Relaxed structures from a DFT study of these cases:
- bis(cyclopentadienyl)dimethylhafnium adsorbed on a full inhibitor layer of (dimethylamino)trimethylsilane (bound by SiMe3(NMe2) + H* → SiC3H9* + C2H7N; 2.5 per nm²) on amorphous HfO2 with 6.7 OH per nm²
- the reaction O-H* + HfCp2Me2 → O-Hf(C5H5)2Me* + CH4 (HfCp2Me2 = bis(cyclopentadienyl)dimethylhafnium) at a full inhibitor layer of (dimethylamino)trimethylsilane (bound by SiMe3(NMe2) + H* → SiC3H9* + C2H7N; 2.5 per nm²) on amorphous HfO2 with 6.7 OH per nm²
- the reaction O-H* + HfCp2Me2 → O-Hf(C5H5)Me2* + CpH (HfCp2Me2 = bis(cyclopentadienyl)dimethylhafnium) at a full inhibitor layer of (dimethylamino)trimethylsilane (bound by SiMe3(NMe2) + H* → SiC3H9* + C2H7N; 2.5 per nm²) on amorphous HfO2 with 6.7 OH per nm²
- the reaction O-[C3H9Si]* + HfCp2Me2 → O-Hf(C5H5)2Me* + [C3H9Si]Me (HfCp2Me2 = bis(cyclopentadienyl)dimethylhafnium) at a full inhibitor layer of (dimethylamino)trimethylsilane (bound by SiMe3(NMe2) + H* → SiC3H9* + C2H7N; 2.5 per nm²) on amorphous HfO2 with 6.7 OH per nm²
- bis(cyclopentadienyl)dimethylhafnium adsorbed on a full inhibitor layer of (dimethylamino)trimethylsilane (bound by SiMe3(NMe2) + H* → SiC3H9* + C2H7N; 2.5 per nm²), less one molecule per cell, on amorphous HfO2 with 6.7 OH per nm²
- the reaction O-H* + HfCp2Me2 → O-Hf(C5H5)2Me* + CH4 (HfCp2Me2 = bis(cyclopentadienyl)dimethylhafnium) at a full inhibitor layer of (dimethylamino)trimethylsilane (bound by SiMe3(NMe2) + H* → SiC3H9* + C2H7N; 2.5 per nm²), less one molecule per cell, on amorphous HfO2 with 6.7 OH per nm²
- the reaction O-H* + HfCp2Me2 → O-Hf(C5H5)Me2* + CpH (HfCp2Me2 = bis(cyclopentadienyl)dimethylhafnium) at a full inhibitor layer of (dimethylamino)trimethylsilane (bound by SiMe3(NMe2) + H* → SiC3H9* + C2H7N; 2.5 per nm²), less one molecule per cell, on amorphous HfO2 with 6.7 OH per nm²
- the reaction O-[C3H9Si]* + HfCp2Me2 → O-Hf(C5H5)2Me* + [C3H9Si]Me (HfCp2Me2 = bis(cyclopentadienyl)dimethylhafnium) at a full inhibitor layer of (dimethylamino)trimethylsilane (bound by SiMe3(NMe2) + H* → SiC3H9* + C2H7N; 2.5 per nm²), less one molecule per cell, on amorphous HfO2 with 6.7 OH per nm²

They can include metastable forms and reference structures, such as a clean host or a free molecule. Learned potentials proposed many of the starting structures, and made any amorphous part.

A slab (C18H46Hf29O63Si2), relaxed in r2SCAN+rVV10 with the first 49 atoms held:
158
Lattice="11.0452 0 0 -0.3012 10.8186 0 0 0 32.5" pbc="T T F"
H 3.936 6.808 6
O 4.147 7.473 6.655
H 0.503 1.544 7.021
H 2.618 3.776 7.005
O 1.034 0.885 7.479
O 1.971 3.436 7.627
H 6.892 8.544 7.691
O 1.544 9.102 7.869
O 9.528 8.735 8.066
Hf 3.057 7.979 8.209
H 4.377 10.627 8.22
O 2.018 6.307 8.3
O 4.565 9.685 8.312
O 6.901 8.257 8.61
Hf -0.088 9.996 8.559
O 10.165 4.413 8.75
Hf 2.333 1.742 8.914
O 4.261 1.958 8.916
Hf 1.026 4.792 8.981
H 6.879 6.044 8.958
O 9.872 0.572 9.287
O 6.962 5.309 9.578
O 7.571 2.533 9.751
Hf 8.725 8.243 9.782
O 1.72 0.124 9.932
Hf 5.617 9.168 10.042
O 1.548 3.061 10.13
Hf 8.717 4.309 10.109
O 3.958 7.954 10.117
Hf 5.618 2.347 10.356
O 9.403 6.454 10.389
O 10.53 9.066 10.431
O 5.564 0.263 10.567
Hf 8.797 1.012 10.78
O 7.66 9.826 10.836
O 0.983 5.385 10.872
O 5.046 4.194 10.951
O 6.887 7.56 10.973
O 9.74 2.813 11.216
Hf 6.206 5.764 11.69
O 1.466 8.172 11.661
Hf 0.733 10.249 11.7
Hf -0.152 6.857 11.828
Hf 0.517 3.438 11.92
O 7.726 4.499 11.956
O 4.279 2.079 12.061
O 6.846 1.814 12.203
Hf 3.387 7.977 12.179
O 5.192 9.052 12.168
O 9.946 0.168 12.269
O 0.979 1.477 12.335
O 4.181 6.114 12.34
O 2.789 10.176 12.543
Hf 5.158 0.303 12.636
O 10.29 5.039 12.59
Hf 7.387 8.701 12.741
Hf 4.044 3.991 12.799
O 9.4 8.095 12.791
O 2.097 3.892 13.146
O 6.748 6.881 13.473
O 6.703 10.459 13.472
Hf 7.474 3.135 13.602
O 5.789 4.291 13.637
O 0.445 9.899 13.725
O 0.373 6.878 13.918
Hf 10.787 1.069 13.985
O -0.059 3.164 14.205
O 3.007 8.096 14.237
O 8.871 1.763 14.287
O 4.444 0.08 14.527
Hf 10.228 5.157 14.573
Hf 10.16 8.595 14.744
O 8.267 4.732 14.808
Hf 2.243 10.068 14.762
O 7.931 8.747 14.854
O 6.528 1.864 15.002
H 5.766 4.908 15.004
Hf 7.906 0.15 15.129
O 1.561 1.22 15.068
Hf 1.869 3.324 15.141
O 3.202 5.168 15.051
O 3.91 2.822 15.206
Hf 7.423 6.682 15.355
Hf 1.939 6.785 15.389
O 9.625 10.52 15.377
O 9.448 6.838 15.638
O 0.756 5.064 15.789
O 5.853 5.353 15.923
O 0.982 8.608 15.861
Hf 4.942 1.297 16.052
O 3.111 10.669 16.688
O 6.321 10.725 16.699
Hf 4.149 4.626 16.865
H 10.579 2.208 16.971
O 6.617 7.684 17.023
O 2.33 3.518 17.227
O 3.013 6.484 17.158
H 10.054 3.85 17.407
H 5.946 7.137 17.455
H 2.58 10.651 17.49
O 5.011 2.75 17.552
H 9.451 8.249 17.645
C 10.564 2.957 17.772
H 9.79 0.109 17.854
H 3.12 6.98 17.98
H 4.06 8.91 18.29
Hf 6.615 9.574 18.324
H 5.288 2.633 18.466
Si 1.231 3.311 18.454
C 9.041 8.837 18.454
H 9.951 2.538 18.578
C 9.057 10.246 18.572
O 4.787 5.213 18.671
H 1.517 0.897 18.812
H 7.379 3.469 18.918
H 7.824 5.163 18.935
H 0.775 5.676 18.919
H 4.734 7.414 18.979
C 4.772 8.503 19.029
H 4.821 0.54 19.115
H 6.383 1.357 19.397
C 1.738 1.79 19.406
C 5.851 0.4 19.473
C 7.365 4.371 19.536
C 1.178 4.844 19.502
C 8.416 8.307 19.607
H 2.801 1.786 19.652
H 8.246 7.26 19.808
C 8.426 10.585 19.792
H 2.171 5.14 19.85
Si 5.625 4.872 20.037
H 4.41 8.792 20.017
H 0.271 9.867 20.147
H 8.564 0.763 20.17
H 1.177 1.693 20.339
H 8.008 4.196 20.403
H 0.538 4.703 20.378
C 8.036 9.384 20.432
H 5.776 0.174 20.542
H 4.719 2.536 20.49
H 0.059 7.314 20.687
H 6.224 7.175 20.841
C 0.932 9.292 20.78
H 2.852 10.294 20.844
C 4.778 3.501 20.995
C 0.823 7.979 21.063
C 5.704 6.302 21.232
H 3.761 3.807 21.255
H 7.512 9.31 21.374
H 4.697 6.627 21.508
C 2.107 9.851 21.518
H 5.315 3.328 21.932
C 1.893 7.592 21.976
H 6.214 5.976 22.143
H 1.815 10.661 22.199
C 2.652 8.67 22.255
H 2.041 6.591 22.362
H 3.521 8.704 22.897

A slab (C13H40Hf29O63Si2), relaxed in r2SCAN+rVV10 with the first 49 atoms held:
147
Lattice="11.0452 0 0 -0.3012 10.8186 0 0 0 32.5" pbc="T T F"
H 3.936 6.808 6
O 4.147 7.473 6.655
H 0.503 1.544 7.021
H 2.618 3.776 7.005
O 1.034 0.885 7.479
O 1.971 3.436 7.627
H 6.892 8.544 7.691
O 1.544 9.102 7.869
O 9.528 8.735 8.066
Hf 3.057 7.979 8.209
H 4.377 10.627 8.22
O 2.018 6.307 8.3
O 4.565 9.685 8.312
O 6.901 8.257 8.61
Hf -0.088 9.996 8.559
O 10.165 4.413 8.75
Hf 2.333 1.742 8.914
O 4.261 1.958 8.916
Hf 1.026 4.792 8.981
H 6.879 6.044 8.958
O 9.872 0.572 9.287
O 6.962 5.309 9.578
O 7.571 2.533 9.751
Hf 8.725 8.243 9.782
O 1.72 0.124 9.932
Hf 5.617 9.168 10.042
O 1.548 3.061 10.13
Hf 8.717 4.309 10.109
O 3.958 7.954 10.117
Hf 5.618 2.347 10.356
O 9.403 6.454 10.389
O 10.53 9.066 10.431
O 5.564 0.263 10.567
Hf 8.797 1.012 10.78
O 7.66 9.826 10.836
O 0.983 5.385 10.872
O 5.046 4.194 10.951
O 6.887 7.56 10.973
O 9.74 2.813 11.216
Hf 6.206 5.764 11.69
O 1.466 8.172 11.661
Hf 0.733 10.249 11.7
Hf -0.152 6.857 11.828
Hf 0.517 3.438 11.92
O 7.726 4.499 11.956
O 4.279 2.079 12.061
O 6.846 1.814 12.203
Hf 3.387 7.977 12.179
O 5.192 9.052 12.168
O 9.945 0.168 12.271
O 0.979 1.476 12.337
O 4.179 6.114 12.339
O 2.789 10.178 12.545
Hf 5.158 0.303 12.636
O 10.29 5.039 12.592
Hf 7.387 8.701 12.74
Hf 4.044 3.991 12.8
O 9.4 8.096 12.792
O 2.096 3.893 13.147
O 6.748 6.881 13.474
O 6.705 10.459 13.47
Hf 7.476 3.136 13.6
O 5.79 4.292 13.637
O 0.445 9.899 13.726
O 0.372 6.878 13.919
Hf 10.787 1.069 13.986
O -0.059 3.164 14.208
O 3.007 8.095 14.237
O 8.872 1.763 14.287
O 4.448 0.074 14.528
Hf 10.228 5.157 14.574
Hf 10.16 8.596 14.744
O 8.266 4.733 14.807
Hf 2.243 10.07 14.762
O 7.93 8.748 14.854
O 6.527 1.864 14.994
H 5.768 4.906 15.003
Hf 7.907 0.15 15.126
O 1.562 1.219 15.068
Hf 1.869 3.324 15.141
O 3.201 5.166 15.051
O 3.91 2.821 15.199
Hf 7.421 6.684 15.355
Hf 1.939 6.785 15.386
O 9.625 10.52 15.38
O 9.446 6.839 15.638
O 0.756 5.065 15.791
O 5.853 5.352 15.923
O 0.983 8.608 15.863
Hf 4.944 1.3 16.048
O 3.11 10.68 16.69
O 6.322 10.727 16.696
Hf 4.149 4.628 16.864
H 10.593 2.19 16.988
O 6.602 7.683 17.019
O 2.334 3.515 17.23
O 3.019 6.489 17.153
H 10.067 3.833 17.418
H 5.936 7.129 17.45
O 5.018 2.757 17.547
H 2.564 10.702 17.482
H 9.425 8.205 17.67
C 10.576 2.941 17.787
H 9.803 0.063 17.872
H 3.151 6.996 17.963
H 4.072 8.915 18.24
Hf 6.612 9.577 18.323
H 5.294 2.632 18.46
Si 1.245 3.295 18.465
C 9.021 8.8 18.475
H 9.964 2.524 18.594
C 9.058 10.209 18.591
O 4.783 5.225 18.67
H 1.471 0.873 18.85
H 7.379 3.483 18.942
H 7.814 5.18 18.933
H 0.789 5.66 18.941
H 4.717 7.441 19.007
C 4.75 8.531 19.022
H 4.843 0.563 19.105
H 6.416 1.369 19.364
C 1.757 1.769 19.412
C 5.872 0.42 19.461
C 7.36 4.394 19.546
C 1.195 4.827 19.52
H 2.831 1.733 19.601
C 8.378 8.282 19.624
H 8.191 7.239 19.827
C 8.421 10.56 19.803
H 2.192 5.115 19.862
Si 5.613 4.88 20.039
H 4.355 8.866 19.983
H 8.569 0.741 20.177
H 1.248 1.707 20.377
H 8.004 4.234 20.415
H 0.561 4.684 20.398
C 8.006 9.368 20.443
H 5.799 0.216 20.534
H 4.737 2.534 20.482
H 6.157 7.198 20.852
C 4.775 3.5 20.987
H 3.75 3.789 21.235
C 5.669 6.307 21.242
H 7.467 9.305 21.377
H 4.657 6.596 21.539
H 5.303 3.334 21.931
H 6.2 5.989 22.144

A slab (C6H30Hf28O63Si2), relaxed in r2SCAN+rVV10 with the first 49 atoms held:
129
Lattice="11.0452 0 0 -0.3012 10.8186 0 0 0 30" pbc="T T F"
H 3.936 6.808 6
O 4.147 7.473 6.655
H 0.503 1.544 7.021
H 2.618 3.776 7.005
O 1.034 0.885 7.479
O 1.971 3.436 7.627
H 6.892 8.544 7.691
O 1.544 9.102 7.87
O 9.528 8.735 8.066
Hf 3.057 7.979 8.209
H 4.377 10.627 8.22
O 2.018 6.307 8.3
O 4.565 9.685 8.312
O 6.901 8.257 8.61
Hf -0.088 9.996 8.559
O 10.165 4.413 8.75
Hf 2.333 1.742 8.914
O 4.261 1.958 8.916
Hf 1.026 4.792 8.981
H 6.879 6.044 8.958
O 9.872 0.572 9.287
O 6.962 5.309 9.578
O 7.571 2.533 9.751
Hf 8.725 8.243 9.782
O 1.72 0.124 9.932
Hf 5.617 9.168 10.042
O 1.548 3.061 10.13
Hf 8.717 4.309 10.109
O 3.958 7.954 10.117
Hf 5.618 2.347 10.356
O 9.403 6.454 10.389
O 10.53 9.066 10.431
O 5.564 0.263 10.567
Hf 8.797 1.012 10.78
O 7.66 9.826 10.836
O 0.983 5.385 10.872
O 5.046 4.194 10.951
O 6.887 7.56 10.973
O 9.74 2.813 11.216
Hf 6.206 5.764 11.69
O 1.466 8.172 11.661
Hf 0.733 10.249 11.7
Hf -0.152 6.857 11.828
Hf 0.517 3.438 11.92
O 7.726 4.499 11.956
O 4.279 2.079 12.061
O 6.846 1.814 12.203
Hf 3.387 7.977 12.179
O 5.192 9.052 12.168
O 9.966 0.175 12.262
O 0.995 1.491 12.349
O 4.181 6.122 12.35
Hf 5.163 0.299 12.628
O 10.291 5.044 12.601
O 2.786 10.185 12.55
Hf 7.387 8.704 12.741
Hf 4.043 3.959 12.819
O 9.409 8.103 12.789
O 2.077 3.981 13.153
O 6.754 6.896 13.472
O 6.703 10.47 13.48
Hf 7.494 3.149 13.592
O 5.811 4.308 13.606
O 0.446 9.914 13.732
O 0.379 6.886 13.925
Hf 10.788 1.072 13.994
O -0.059 3.164 14.215
O 3 8.111 14.242
O 8.863 1.744 14.271
O 4.466 0.069 14.525
Hf 10.23 5.163 14.586
Hf 10.146 8.613 14.75
O 8.29 4.706 14.822
O 7.949 8.78 14.832
Hf 2.25 10.082 14.754
O 3.886 2.812 14.91
H 5.797 4.888 14.937
O 6.549 1.9 15.046
Hf 7.901 0.152 15.14
O 1.56 1.237 15.082
Hf 1.871 3.342 15.118
O 3.217 5.232 15.107
Hf 7.425 6.715 15.374
Hf 1.905 6.822 15.38
O 9.623 10.536 15.401
O 9.462 6.854 15.63
O 0.762 5.05 15.816
O 5.881 5.334 15.864
O 0.99 8.639 15.87
Hf 4.866 1.415 15.965
O 3.1 10.761 16.689
O 6.209 10.806 16.691
Hf 4.191 4.822 16.869
O 6.61 7.724 16.911
H 6.076 9.89 16.995
O 2.524 3.468 17.18
O 2.945 6.569 17.198
H 0.049 1.577 17.323
H 10.385 3.209 17.336
H 2.785 0.045 17.419
O 5.113 2.923 17.472
H 5.996 7.248 17.485
H 5.995 3.027 17.843
C 10.961 2.485 17.92
H 7.722 4.226 17.97
H 3.043 7.073 18.008
H 8.241 5.88 18.273
Si 1.549 3.185 18.501
O 5.001 5.604 18.528
H 10.352 2.215 18.789
C 7.821 4.988 18.751
H 0.805 5.52 18.797
H 2.283 0.915 19.255
C 1.296 4.778 19.431
H 8.567 4.628 19.465
C 2.398 1.942 19.61
Si 6.206 5.414 19.62
H 3.466 2.154 19.688
H 2.249 5.194 19.771
H 6.71 7.818 19.864
H 5.704 3.067 20.302
H 0.674 4.612 20.313
H 1.975 1.974 20.617
C 6.435 7.013 20.551
C 5.759 4.036 20.805
H 5.515 7.306 21.063
H 4.784 4.221 21.264
H 7.224 6.935 21.303
H 6.494 3.95 21.609

A slab (C18H46Hf29O63Si2), relaxed in r2SCAN+rVV10 with the first 49 atoms held:
158
Lattice="11.0452 0 0 -0.3012 10.8186 0 0 0 32.5" pbc="T T F"
H 3.936 6.808 6
O 4.147 7.473 6.655
H 0.503 1.544 7.021
H 2.618 3.776 7.005
O 1.034 0.885 7.479
O 1.971 3.436 7.627
H 6.892 8.544 7.691
O 1.544 9.102 7.869
O 9.528 8.735 8.066
Hf 3.057 7.979 8.209
H 4.377 10.627 8.22
O 2.018 6.307 8.3
O 4.565 9.685 8.312
O 6.901 8.257 8.61
Hf -0.088 9.996 8.559
O 10.165 4.413 8.75
Hf 2.333 1.742 8.914
O 4.261 1.958 8.916
Hf 1.026 4.792 8.981
H 6.879 6.044 8.958
O 9.872 0.572 9.287
O 6.962 5.309 9.578
O 7.571 2.533 9.751
Hf 8.725 8.243 9.782
O 1.72 0.124 9.932
Hf 5.617 9.168 10.042
O 1.548 3.061 10.13
Hf 8.717 4.309 10.109
O 3.958 7.954 10.117
Hf 5.618 2.347 10.356
O 9.403 6.454 10.389
O 10.53 9.066 10.431
O 5.564 0.263 10.567
Hf 8.797 1.012 10.78
O 7.66 9.826 10.836
O 0.983 5.385 10.872
O 5.046 4.194 10.951
O 6.887 7.56 10.973
O 9.74 2.813 11.216
Hf 6.206 5.764 11.69
O 1.466 8.172 11.661
Hf 0.733 10.249 11.7
Hf -0.152 6.857 11.828
Hf 0.517 3.438 11.92
O 7.726 4.499 11.956
O 4.279 2.079 12.061
O 6.846 1.814 12.203
Hf 3.387 7.977 12.179
O 5.192 9.052 12.168
O 9.976 0.187 12.253
O 4.171 6.126 12.347
O 1.01 1.495 12.353
Hf 5.196 0.309 12.644
O 10.264 5.044 12.57
O 2.776 10.192 12.578
Hf 4.035 3.953 12.809
O 9.395 8.112 12.823
Hf 7.366 8.649 12.777
O 2.063 4.058 13.156
O 6.752 6.854 13.481
O 6.739 10.449 13.478
Hf 7.449 3.173 13.579
O 5.783 4.333 13.629
O 0.432 9.908 13.73
O 0.412 6.862 13.893
Hf 10.771 1.072 13.98
O -0.064 3.158 14.161
O 8.843 1.768 14.308
O 2.998 8.09 14.255
Hf 10.239 5.144 14.548
O 4.211 10.776 14.555
Hf 2.241 10.063 14.739
O 3.809 2.754 14.761
Hf 10.141 8.613 14.759
O 6.452 1.873 14.875
O 8.284 4.701 14.86
O 7.874 8.718 14.946
Hf 7.884 0.187 15.141
O 1.507 1.233 15.091
Hf 1.854 3.334 15.096
H 5.581 5.062 15.084
O 3.218 5.202 15.249
Hf 7.515 6.611 15.442
Hf 1.89 6.79 15.376
O 9.583 10.527 15.376
O 9.54 6.827 15.565
O 0.749 5.028 15.776
Hf 4.804 1.462 15.872
O 0.983 8.626 15.863
O 5.743 5.467 15.989
O 3.322 0.066 16.665
O 6.619 0.374 16.803
H 10.561 2.127 16.82
H 4.271 9.056 16.807
H 6.019 8.734 16.906
Hf 4.078 4.857 17.095
O 2.43 3.413 17.2
H 4.887 7.462 17.217
H 2.635 0.34 17.282
H 10.126 3.791 17.299
O 2.711 6.497 17.328
O 5.032 2.959 17.351
O 7.514 6.896 17.406
C 5.048 8.525 17.353
H 6.188 10.495 17.451
C 10.593 2.863 17.628
H 5.859 3.013 17.841
H 7.464 4.393 17.844
H 6.749 6.669 17.941
H 2.616 7.033 18.118
H 9.971 2.458 18.435
Si 1.259 3.087 18.352
H 1.185 0.623 18.567
H 4.641 0.516 18.824
C 7.607 4.158 18.889
O 4.835 5.375 18.904
H 6.916 2.053 19.086
H 0.725 5.369 19.059
C 1.589 1.438 19.18
H 2.523 8.722 19.167
Si 4.957 8.927 19.174
H 2.634 1.24 19.413
H 7.362 8.86 19.447
H 6.256 0.347 19.531
C 7.311 2.948 19.541
C 1.208 4.517 19.547
C 4.945 10.756 19.518
H 4.42 2.416 19.617
H 8.483 6.051 19.634
C 8.137 5.052 19.85
C 3.301 8.319 19.829
H 2.208 4.826 19.86
H 3.221 7.231 19.877
H 6.753 7.338 20.045
C 6.548 8.404 20.021
H 1.038 1.402 20.125
H 0.628 4.265 20.439
H 4.833 0.097 20.516
Hf 5.711 4.7 20.545
C 4.43 2.878 20.601
H 3.403 3.165 20.844
H 3.081 8.711 20.825
C 7.672 3.077 20.907
H 6.603 8.787 21.043
C 8.21 4.365 21.085
H 4.734 2.121 21.326
H 4.782 7.559 21.571
H 7.554 2.317 21.665
H 2.953 5.632 21.885
H 8.587 4.772 22.01
C 4.946 6.606 22.031
C 3.982 5.596 22.209
C 6.171 6.154 22.572
H 7.095 6.711 22.591
C 4.606 4.524 22.892
C 5.946 4.871 23.126
H 4.136 3.594 23.169
H 6.683 4.249 23.612

A slab (C14H34Hf29O63Si), relaxed in r2SCAN+rVV10 with the first 49 atoms held:
141
Lattice="11.0452 0 0 -0.3012 10.8186 0 0 0 32.5" pbc="T T F"
H 3.936 6.808 6
O 4.147 7.473 6.655
H 0.503 1.544 7.021
H 2.618 3.776 7.005
O 1.034 0.885 7.479
O 1.971 3.436 7.627
H 6.892 8.544 7.691
O 1.544 9.102 7.869
O 9.528 8.735 8.066
Hf 3.057 7.979 8.209
H 4.377 10.627 8.22
O 2.018 6.307 8.3
O 4.565 9.685 8.312
O 6.901 8.257 8.61
Hf -0.088 9.996 8.559
O 10.165 4.413 8.75
Hf 2.333 1.742 8.914
O 4.261 1.958 8.916
Hf 1.026 4.792 8.981
H 6.879 6.044 8.958
O 9.872 0.572 9.287
O 6.962 5.309 9.578
O 7.571 2.533 9.751
Hf 8.725 8.243 9.782
O 1.72 0.124 9.932
Hf 5.617 9.168 10.042
O 1.548 3.061 10.13
Hf 8.717 4.309 10.109
O 3.958 7.954 10.117
Hf 5.618 2.347 10.356
O 9.403 6.454 10.389
O 10.53 9.066 10.431
O 5.564 0.263 10.567
Hf 8.797 1.012 10.78
O 7.66 9.826 10.836
O 0.983 5.385 10.872
O 5.046 4.194 10.951
O 6.887 7.56 10.973
O 9.74 2.813 11.216
Hf 6.206 5.764 11.69
O 1.466 8.172 11.661
Hf 0.733 10.249 11.7
Hf -0.152 6.857 11.828
Hf 0.517 3.438 11.92
O 7.726 4.499 11.956
O 4.279 2.079 12.061
O 6.846 1.814 12.203
Hf 3.387 7.977 12.179
O 5.192 9.052 12.168
O 9.961 0.17 12.264
O 0.99 1.485 12.346
O 4.178 6.117 12.348
O 2.789 10.182 12.548
Hf 5.163 0.3 12.629
O 10.292 5.042 12.598
Hf 7.389 8.705 12.739
Hf 4.041 3.973 12.809
O 9.407 8.098 12.79
O 2.082 3.939 13.153
O 6.743 6.896 13.464
O 6.703 10.468 13.48
Hf 7.492 3.141 13.595
O 5.806 4.293 13.604
O 0.448 9.91 13.732
O 0.38 6.884 13.922
Hf 10.792 1.07 13.993
O -0.063 3.163 14.217
O 3.004 8.111 14.242
O 8.867 1.74 14.266
O 4.458 0.087 14.524
Hf 10.229 5.162 14.583
O 8.284 4.706 14.822
Hf 10.154 8.607 14.752
O 7.945 8.774 14.834
Hf 2.254 10.077 14.755
H 5.787 4.893 14.928
O 3.905 2.837 15.039
Hf 7.91 0.148 15.137
O 1.569 1.235 15.075
O 6.561 1.888 15.059
Hf 1.865 3.337 15.136
O 3.208 5.222 15.072
Hf 7.423 6.706 15.36
Hf 1.915 6.808 15.381
O 9.627 10.531 15.4
O 9.458 6.85 15.632
O 0.754 5.058 15.81
O 5.871 5.334 15.853
O 0.986 8.628 15.871
Hf 4.895 1.382 16.003
O 3.112 10.718 16.692
O 6.23 10.763 16.697
Hf 4.184 4.741 16.848
O 6.636 7.685 16.934
H 6.109 9.838 16.977
O 2.437 3.501 17.198
O 2.973 6.531 17.182
H -0.041 1.618 17.315
H 10.296 3.252 17.286
H 2.505 10.809 17.43
O 5.045 2.838 17.522
H 7.533 4.312 17.465
H 6.019 7.167 17.468
C 10.859 2.537 17.892
H 3.031 6.985 18.024
H 5.619 2.943 18.286
H 8.708 6.538 18.418
Si 1.439 3.23 18.501
C 7.842 4.483 18.487
O 5.004 5.445 18.514
H 10.226 2.29 18.751
H 0.723 5.574 18.795
C 8.444 5.662 18.993
H 5.065 8.431 19.059
H 2.197 0.959 19.202
C 1.204 4.826 19.429
H 7.247 2.596 19.517
C 2.245 1.969 19.618
C 7.667 3.591 19.563
H 3.294 2.212 19.801
H 2.171 5.217 19.761
C 5.349 8.021 20.017
Hf 6.167 5.619 20.055
H 7.525 8.471 20.093
H 0.578 4.674 20.311
C 8.689 5.463 20.377
H 1.741 1.936 20.588
C 6.655 8.032 20.559
C 8.192 4.198 20.735
H 3.457 7.13 20.78
H 5.165 3.077 20.855
C 4.506 7.343 20.922
H 9.159 6.173 21.039
C 5.128 4.068 21.321
H 4.071 4.324 21.455
H 8.198 3.76 21.721
C 6.608 7.384 21.82
C 5.283 6.952 22.037
H 5.558 3.951 22.321
H 7.438 7.238 22.494
H 4.925 6.408 22.897
